Relaxed surfaces of CoSSe (P213)

Miller indices refer to the conventional cell with roughly a = 5.7 Å. A slab's termination, or an adsorbate's site, needn't be the most stable one. Unless it was free, the lattice is the bulk crystal's, which may come from another functional.

A (210) slab (20 Co, 20 S and 20 Se atoms, net moment 16 μB), relaxed in r2SCAN:
60
Lattice="5.7087 0 0 0 12.765 0 0 0 26.7381" pbc="T T F"
Se 3.207 3.476 7.833
S 5.239 9.772 7.906
Se 4.745 0.349 7.967
S 3.682 6.795 8.071
S 1.77 12.041 8.174
Co 3.315 10.595 8.288
Co 0.017 7.663 8.449
Co 2.602 1.35 8.493
S 0.451 2.091 8.59
Se 0.757 5.425 8.583
Se 2.268 8.53 8.596
Co 5.708 11.408 9.507
Co 2.949 5.14 9.555
S 5.092 4.776 10.328
Se 3.586 11.062 10.493
S 3.467 1.677 10.59
Se 5.097 8.039 10.619
Co 5.638 2.554 10.739
Co 2.853 8.858 10.957
Se 0.644 0.273 11.145
Se 2.187 3.463 11.118
S 0.73 9.836 11.111
S 2.264 6.64 11.228
Co 2.9 0.074 12.121
Co 0.085 6.304 12.078
Se 3.572 6.061 12.992
S 5.063 12.472 12.95
Se 5.061 2.92 13.055
S 3.529 9.322 13.102
Co 5.695 10.239 13.308
Co 2.84 3.803 13.43
S 0.674 4.72 13.637
Se 0.717 7.981 13.746
Se 2.207 11.121 13.683
S 2.209 1.569 13.788
Co 0.045 1.203 14.617
Co 2.939 7.737 14.66
S 5.119 7.402 15.51
Se 3.499 1.004 15.593
S 3.584 4.206 15.627
Se 5.042 10.578 15.62
Co 5.707 5.184 15.781
Co 2.784 11.488 15.999
Se 2.242 6.003 16.119
S 0.613 12.364 16.149
Se 0.732 2.98 16.245
S 2.238 9.265 16.41
Co 2.853 2.633 17.231
Co 0.094 8.902 17.183
Se 5.122 5.512 18.142
S 3.305 11.95 18.148
Se 3.611 8.617 18.155
Co 5.456 12.692 18.245
Co 2.871 6.379 18.289
Co 0.461 3.447 18.45
S 4.624 2.001 18.564
S 0.827 7.246 18.667
Se 1.891 0.928 18.772
S 2.384 4.27 18.832
Se 0.353 10.566 18.906

A (110) slab (12 Co, 12 S and 12 Se atoms, net moment 8.2 μB), relaxed in r2SCAN:
36
Lattice="5.7087 0 0 0 8.0733 0 0 0 26.324" pbc="T T F"
S 5.413 6.072 7.277
Se 2.189 4.982 8.087
S 3.604 3.191 8.231
Co 5.69 4.101 8.308
Co 5.635 7.861 8.433
Se 3.363 0.018 8.926
Se 0.691 1.965 9.125
Co 2.93 2.084 10.15
Se 5.002 5.12 10.248
Co 2.755 6.079 10.248
S 0.654 6.979 10.267
S 5.036 2 11.045
S 2.192 4.037 11.217
Co 5.649 0.002 12.124
Se 2.181 0.965 12.136
S 3.47 7.156 12.145
Co 5.707 3.95 12.179
Se 3.487 4.038 13.09
Se 0.633 6.054 13.233
Co 2.852 6.141 14.145
Se 5.035 1.054 14.188
Co 2.795 2.016 14.2
S 0.616 2.936 14.179
S 5.046 6.055 15.107
S 2.181 0.018 15.279
S 3.509 3.113 16.057
Co 5.61 4.013 16.076
Se 2.147 4.972 16.076
Co 0.076 8.008 16.174
Se 3.545 0.053 17.199
Se 0.509 2 17.398
Co 2.781 2.23 17.891
Co 2.835 5.99 18.016
S 0.75 6.9 18.093
Se 5.044 5.11 18.237
S 2.559 4.02 19.047

A (201) slab (20 Co, 20 S and 20 Se atoms, net moment 16 μB), relaxed in r2SCAN:
60
Lattice="5.7087 0 0 0 12.765 0 0 0 26.3308" pbc="T T F"
S 5.478 11.935 7.183
S 0.718 8.628 7.261
Se 5.025 6.904 7.637
Co 5.669 1.195 7.818
Se 0.699 3.413 7.754
Co 2.807 7.795 7.79
Se 3.391 1.631 8.138
Se 2.176 11.24 8.32
Co 0.039 10.287 8.739
Co 2.841 3.872 8.809
S 3.567 9.504 9.019
S 2.159 6.032 9.099
S 5.019 4.158 9.466
S 0.649 0.924 9.804
Co 5.706 6.318 9.95
Co 2.76 0.088 10.036
Se 0.672 8.649 10.345
Se 5.024 11.886 10.318
Se 3.507 6.668 10.859
Se 2.148 3.453 11.012
Co 5.632 2.54 11.239
Co 2.924 9.025 11.221
S 3.488 1.684 11.543
S 2.199 11.23 11.632
S 5.068 9.221 12.124
S 0.618 5.983 12.218
Co 2.792 5.132 12.61
Co 0.037 11.426 12.555
Se 5.024 4.216 12.835
Se 0.647 0.973 12.933
Se 3.501 11.792 13.398
Se 2.17 8.549 13.496
Co 5.646 7.633 13.721
Co 2.892 1.339 13.776
S 3.472 6.782 14.113
S 2.213 3.544 14.207
S 5.053 1.535 14.699
S 0.633 11.081 14.788
Co 0.07 3.74 15.109
Co 2.778 10.225 15.092
Se 5.002 9.312 15.319
Se 0.653 6.097 15.471
Se 2.17 0.879 16.013
Se 3.526 4.116 15.986
Co 5.614 12.677 16.295
Co 2.852 6.447 16.381
S 3.503 11.841 16.527
S 2.165 8.607 16.865
S 5.013 6.733 17.232
S 0.712 3.261 17.312
Co 5.695 8.893 17.522
Co 2.893 2.479 17.592
Se 5.031 1.525 18.01
Se 0.537 11.134 18.192
Co 5.662 4.97 18.54
Co 2.815 11.57 18.512
Se 3.553 9.352 18.576
Se 2.171 5.861 18.694
S 2.624 0.83 19.148
S 3.573 4.137 19.07
